Relaxed structures from a DFT study of the gas-phase oxidative addition Rh(acac)(cod) + HI → RhH(acac)(cod)I; acac: acetylacetonate, cod: 1,5-cyclooctadiene

They can include metastable forms and fragments. Learned potentials proposed many of the starting structures.

A free molecule (13 C, 20 H, 1 I, 2 O and 1 Rh atoms, singlet), relaxed in ωB97X-D3(BJ):
37
pbc="F F F"
Rh -0.147 0.442 0.709
C -2.551 2.804 -1.969
H -3.32 2.582 -2.72
H -1.734 3.379 -2.431
H -2.987 3.429 -1.175
C -1.987 1.556 -1.332
O -0.989 1.78 -0.57
C -2.577 0.319 -1.614
H -3.441 0.325 -2.278
C -2.134 -0.939 -1.147
C -2.891 -2.176 -1.576
H -3.467 -2.537 -0.708
H -3.583 -1.985 -2.407
H -2.179 -2.967 -1.853
O -1.151 -1.147 -0.384
C 1.792 1.141 -0.087
H 1.513 2.06 -0.61
C 1.478 -0.059 -0.702
H 0.951 -0.009 -1.659
C 2.107 -1.393 -0.336
H 3.145 -1.222 -0.013
H 2.172 -2.009 -1.245
C 1.32 -2.175 0.734
H 0.55 -2.781 0.24
H 1.988 -2.875 1.267
C 0.609 -1.302 1.746
H -0.293 -1.733 2.19
C 1.151 -0.187 2.372
H 0.636 0.169 3.268
C 2.593 0.268 2.18
H 2.951 0.699 3.126
H 3.219 -0.618 1.996
C 2.774 1.304 1.056
H 3.805 1.268 0.662
H 2.635 2.314 1.47
H 0.262 1.652 1.525
I -2.221 0.625 2.275
